Relaxed crystal structures

Ag2HgSiTe4 (Pmn21), relaxed in r2SCAN+rVV10:
{"group": "Pmn2_1", "cell": {"a": 8.741, "b": 7.693, "c": 7.357}, "sites": [["Ag", "4b", 0.2553, 0.3195, 0], ["Hg", "2a", 0, 0.8558, -0.0219], ["Si", "2a", 0, 0.172, 0.4815], ["Te", "4b", 0.2327, 0.3379, 0.3708], ["Te", "2a", 0, 0.1891, 0.825], ["Te", "2a", 0, 0.8651, 0.3663]]}

Ag2HgSnSe4 (Pc), relaxed in r2SCAN+rVV10:
{"group": "Pn", "cell": {"a": 8.52, "b": 7.379, "c": 7.038, "beta": 90.28}, "sites": [["Ag", "2a", 0.25, 0.3237, 0.003], ["Ag", "2a", -0.0026, 0.8456, -0.0261], ["Hg", "2a", 0.7347, 0.3122, -0.0096], ["Sn", "2a", -0.0063, 0.1772, 0.4827], ["Se", "2a", 0.2422, 0.3378, 0.3716], ["Se", "2a", 0.7467, 0.3404, 0.3679], ["Se", "2a", -0.0015, 0.1786, 0.8454], ["Se", "2a", 0.9856, 0.8547, 0.3513]]}

Ag2CdSiPo4 (I-4), relaxed in r2SCAN+rVV10:
{"group": "I-4", "cell": {"a": 6.589, "c": 12.604}, "sites": [["Ag", "2a", 0, 0, 0], ["Ag", "2c", 0, 0.5, 0.25], ["Cd", "2b", 0, 0, 0.5], ["Si", "2d", 0, 0.5, 0.75], ["Po", "8g", 0.261, 0.2297, 0.1315]]}

CdAu2SiTe4 (I-4), relaxed in r2SCAN+rVV10:
{"group": "I-4", "cell": {"a": 6.253, "c": 12.406}, "sites": [["Au", "2a", 0, 0, 0], ["Au", "2c", 0, 0.5, 0.25], ["Cd", "2b", 0, 0, 0.5], ["Si", "2d", 0, 0.5, 0.75], ["Te", "8g", 0.2559, 0.2298, 0.1327]]}

CdAu2SiTe4 (I222), relaxed in r2SCAN+rVV10:
{"group": "I222", "cell": {"a": 7.119, "b": 9.682, "c": 6.902}, "sites": [["Si", "2a", 0, 0, 0], ["Cd", "2c", 0, 0, 0.5], ["Au", "4j", 0, 0.5, 0.2783], ["Te", "8k", 0.2013, 0.1546, 0.2168]]}

HgAu2SiTe4 (I222), relaxed in r2SCAN+rVV10:
{"group": "I222", "cell": {"a": 7.15, "b": 9.582, "c": 6.918}, "sites": [["Si", "2a", 0, 0, 0], ["Hg", "2c", 0, 0, 0.5], ["Au", "4j", 0, 0.5, 0.282], ["Te", "8k", 0.2022, 0.1557, 0.2163]]}

HgAu2SnSe4 (I222), relaxed in r2SCAN+rVV10:
{"group": "I222", "cell": {"a": 6.738, "b": 9.209, "c": 6.843}, "sites": [["Sn", "2a", 0, 0, 0], ["Hg", "2c", 0, 0, 0.5], ["Au", "4j", 0, 0.5, 0.2702], ["Se", "8k", 0.2094, 0.1563, 0.2345]]}

HgAu2SnSe4 (I-4), relaxed in r2SCAN+rVV10:
{"group": "I-4", "cell": {"a": 5.826, "c": 13.115}, "sites": [["Sn", "2a", 0, 0, 0], ["Hg", "2b", 0, 0, 0.5], ["Au", "4f", 0, 0.5, 0.8584], ["Se", "8g", 0.1959, 0.2811, 0.1257]]}

HgAu2SiSe4 (I222), relaxed in r2SCAN+rVV10:
{"group": "I222", "cell": {"a": 6.581, "b": 9.181, "c": 6.609}, "sites": [["Si", "2a", 0, 0, 0], ["Hg", "2c", 0, 0, 0.5], ["Au", "4j", 0, 0.5, 0.2739], ["Se", "8k", 0.1939, 0.1496, 0.207]]}

Ag2HgSnSe4 (I222), relaxed in r2SCAN+rVV10:
{"group": "I222", "cell": {"a": 7.063, "b": 8.545, "c": 6.852}, "sites": [["Sn", "2a", 0, 0, 0], ["Hg", "2c", 0, 0, 0.5], ["Ag", "4j", 0, 0.5, 0.2786], ["Se", "8k", 0.2017, 0.1643, 0.2325]]}
